Relaxed structures: RbCdCl3

In RbCdCl3, a fraction x of the Rb atoms was replaced by K. Every composition used one cell of 20 atoms with 4 of these sites, and the atoms and the lattice relaxed.

RbKCd2Cl6 (P4/mmm), relaxed in PBE (GPAW):
{"group": "P4/mmm", "cell": {"a": 7.432, "c": 5.254}, "sites": [["Cd", "2e", 0, 0.5, 0.5], ["Cl", "2f", 0, 0.5, 0], ["Cl", "4k", 0.2522, 0.2522, 0.5], ["K", "1c", 0.5, 0.5, 0], ["Rb", "1a", 0, 0, 0]]}
